Relaxed surfaces of WO3 (P-421c)

Miller indices refer to the conventional cell with roughly a = 7.3 Å, c = 7.7 Å. A slab's termination, or an adsorbate's site, needn't be the most stable one. Unless it was free, the lattice is the bulk crystal's, which may come from another functional.

A (110) slab (48 O and 16 W atoms), relaxed in r2SCAN+rVV10 with the first 24 atoms held:
64
Lattice="7.6087 0 0 0 10.4109 0 0 0 25.3833" pbc="T T F"
O 6.048 1.118 11.16
O 2.244 4.088 11.16
O 5.365 6.277 11.207
O 1.56 9.34 11.207
O 1.654 1.518 11.639
O 5.459 3.687 11.639
O 2.15 6.756 11.607
O 5.954 8.861 11.607
O 3.851 0.003 12.292
O 0.047 5.203 12.292
W 2.167 5.208 12.575
W 5.971 10.408 12.575
W 5.971 5.208 12.808
W 2.167 10.408 12.808
O 0.047 0.003 13.092
O 3.851 5.203 13.092
O 5.459 1.518 13.744
O 1.654 3.687 13.744
O 5.954 6.756 13.776
O 2.15 8.861 13.776
O 2.244 1.118 14.223
O 6.048 4.088 14.223
O 1.56 6.277 14.176
O 5.365 9.34 14.176
O 0.053 5.21 6.642
O 3.858 10.407 6.641
W 0.077 5.209 8.323
W 3.882 10.408 8.322
O 5.12 1.328 8.712
O 1.315 3.877 8.712
O 6.193 6.503 8.695
O 2.388 9.114 8.693
O 1.337 6.456 8.852
O 5.141 9.16 8.85
O 2.426 1.187 8.97
O 6.23 4.018 8.97
O 0.003 2.23 9.882
O 3.808 2.973 9.883
O 3.722 7.536 9.949
O 7.526 8.084 9.946
W 5.55 7.621 10.014
W 1.745 7.996 10.013
W 1.745 2.489 10.059
W 5.549 2.716 10.059
W 5.549 2.489 15.324
W 1.745 2.716 15.324
O 7.526 7.536 15.434
W 1.745 7.621 15.369
W 5.55 7.996 15.37
O 3.722 8.084 15.437
O 3.808 2.23 15.501
O 0.003 2.973 15.5
O 6.231 1.187 16.413
O 2.426 4.018 16.413
O 5.141 6.456 16.531
O 1.337 9.16 16.533
O 1.316 1.328 16.672
O 5.119 3.877 16.671
O 2.388 6.503 16.688
O 6.193 9.114 16.69
W 3.881 5.209 17.06
W 0.077 10.408 17.061
O 3.857 5.21 18.742
O 0.053 10.407 18.743

A (001) slab (48 O and 16 W atoms), relaxed in r2SCAN+rVV10 with the first 28 atoms held:
64
Lattice="7.3616 0 0 0 7.3616 0 0 0 29.8631" pbc="T T F"
O 0.033 1.548 12.687
O 7.328 5.814 12.687
O 2.17 0.023 12.782
W 5.601 1.756 12.764
W 1.76 5.605 12.764
O 5.192 7.339 12.782
W 1.921 1.925 13.294
O 1.511 3.704 13.277
O 5.85 3.658 13.277
W 5.441 5.437 13.294
O 3.714 2.133 13.371
O 3.648 5.229 13.371
O 5.806 1.559 14.884
O 1.556 5.802 14.884
O 1.559 1.556 14.979
O 5.802 5.806 14.979
O 2.133 3.648 16.492
O 5.229 3.714 16.492
O 3.658 1.511 16.586
W 5.437 1.921 16.569
W 1.925 5.441 16.569
O 3.704 5.85 16.586
W 1.756 1.76 17.099
O 7.339 2.17 17.081
O 0.023 5.192 17.081
W 5.605 5.601 17.099
O 5.814 0.033 17.176
O 1.548 7.328 17.176
O 1.338 1.414 7.655
O 6.023 5.948 7.655
O 2.14 3.707 8.819
O 5.222 3.654 8.819
O 3.753 1.532 8.859
O 3.608 5.829 8.859
W 1.953 1.825 9.206
W 5.409 5.537 9.206
W 5.56 1.925 9.439
W 1.801 5.437 9.439
O 5.742 0.123 9.628
O 7.312 2.231 9.575
O 0.05 5.13 9.575
O 1.62 7.239 9.628
O 5.021 2.344 11.132
O 2.341 5.017 11.132
O 2.065 2.023 11.201
O 5.297 5.338 11.201
O 5.338 2.065 18.662
O 2.344 2.341 18.731
O 5.017 5.021 18.731
O 2.023 5.297 18.662
O 0.123 1.62 20.235
O 7.239 5.742 20.235
O 2.231 0.05 20.288
O 5.13 7.312 20.288
W 1.925 1.801 20.425
W 5.437 5.56 20.425
W 5.537 1.953 20.657
W 1.825 5.409 20.657
O 3.654 2.14 21.044
O 1.532 3.608 21.004
O 5.829 3.753 21.004
O 3.707 5.222 21.044
O 5.948 1.338 22.208
O 1.414 6.023 22.208

A (100) slab (48 O and 16 W atoms), relaxed in r2SCAN+rVV10 with the first 28 atoms held:
64
Lattice="7.3616 0 0 0 7.6087 0 0 0 29.5294" pbc="T T F"
O 3.704 2.15 12.595
O 5.802 3.757 12.64
O 1.556 3.851 12.643
O 7.328 6.048 12.632
W 5.605 1.637 12.844
W 1.76 5.971 12.84
W 1.925 2.167 13.004
W 5.441 5.442 13.009
O 2.121 0.047 13.209
O 3.648 5.365 13.217
O 5.237 7.562 13.205
O 0.023 1.654 13.254
O 5.229 2.244 14.732
O 1.511 5.459 14.742
O 2.133 2.244 14.798
O 5.85 5.459 14.787
O 5.24 0.047 16.321
O 7.339 1.654 16.276
O 3.714 5.365 16.313
O 2.125 7.562 16.324
W 5.437 2.167 16.525
W 1.921 5.442 16.521
W 1.756 1.637 16.685
W 5.601 5.971 16.689
O 3.658 2.15 16.934
O 1.559 3.757 16.89
O 5.806 3.851 16.886
O 0.033 6.048 16.898
O 5.271 2.116 7.195
O 1.535 5.354 7.259
O 0.089 1.935 8.775
O 3.764 5.632 8.751
W 5.538 2.062 8.862
W 1.87 5.425 8.915
O 1.822 7.524 8.904
O 5.598 7.565 8.863
O 3.66 1.786 9.311
O 1.92 3.641 9.311
O 5.517 3.848 9.254
W 1.818 1.624 9.424
O 7.336 5.621 9.401
W 5.509 5.867 9.411
O 1.495 1.473 11.132
O 5.784 1.599 11.06
O 2.132 5.907 11.072
O 5.126 6.044 11.107
O 5.867 1.473 18.398
O 2.235 6.044 18.423
O 1.578 1.599 18.47
O 5.229 5.907 18.457
W 5.544 1.624 20.105
O 0.026 5.621 20.128
W 1.853 5.867 20.118
O 3.701 1.786 20.218
O 5.441 3.641 20.218
O 1.844 3.848 20.276
W 5.492 5.425 20.614
O 5.54 7.524 20.626
W 1.824 2.062 20.668
O 1.764 7.565 20.666
O 7.273 1.935 20.754
O 3.597 5.632 20.778
O 2.09 2.116 22.335
O 5.827 5.354 22.271
